Relaxed surfaces of PNaN2 (I-42d)

Miller indices refer to the conventional cell with roughly a = 4.9 Å, c = 7.0 Å. A slab's termination, or an adsorbate's site, needn't be the most stable one. Unless it was free, the lattice is the bulk crystal's, which may come from another functional.

A (101) slab (24 N, 12 Na and 12 P atoms), relaxed in r2SCAN with the first 18 atoms held:
48
Lattice="4.9484 0 0 0.0199 8.5824 0 0 0 26.9491" pbc="T T F"
Na 4.928 0.012 11.453
Na 2.464 4.303 11.453
N 4.62 2.333 11.958
N 2.156 6.624 11.958
Na 2.454 1.444 12.464
Na 4.938 5.735 12.464
P 4.928 2.876 13.475
N 1.53 3.411 13.471
P 2.464 7.167 13.475
N 4.014 7.702 13.471
N 4.004 4.133 13.98
N 1.54 8.424 13.98
P 4.918 0.017 14.485
N 4.61 1.628 14.489
P 2.454 4.308 14.485
N 2.146 5.919 14.489
Na 2.444 1.45 15.496
Na 4.928 5.741 15.496
Na 2.343 6.885 7.358
N 4.525 5.757 7.831
N 2.165 0.665 8.007
Na 4.773 0.104 8.142
Na 2.826 4.06 8.417
P 2.452 1.353 9.421
P 0.015 5.765 9.365
N 4.006 1.881 9.456
N 1.634 6.115 9.484
N 1.568 2.624 9.981
N 4.102 6.972 10.098
N 4.604 4.424 10.293
N 2.102 0.093 10.432
P 4.947 2.828 10.392
P 2.512 7.085 10.439
N 2.09 3.747 15.989
N 4.684 8.082 16.041
Na 2.486 7.117 16.526
Na 4.851 2.99 16.558
P 2.344 4.384 17.493
N 3.861 4.911 17.469
P 4.845 8.515 17.601
N 1.482 0.375 17.854
N 3.952 1.301 17.946
N 1.381 5.602 17.929
P 2.429 1.596 18.173
N 1.938 3.04 18.434
P 4.802 5.655 18.645
N 4.439 7.341 18.603
Na 2.238 7.137 19.542
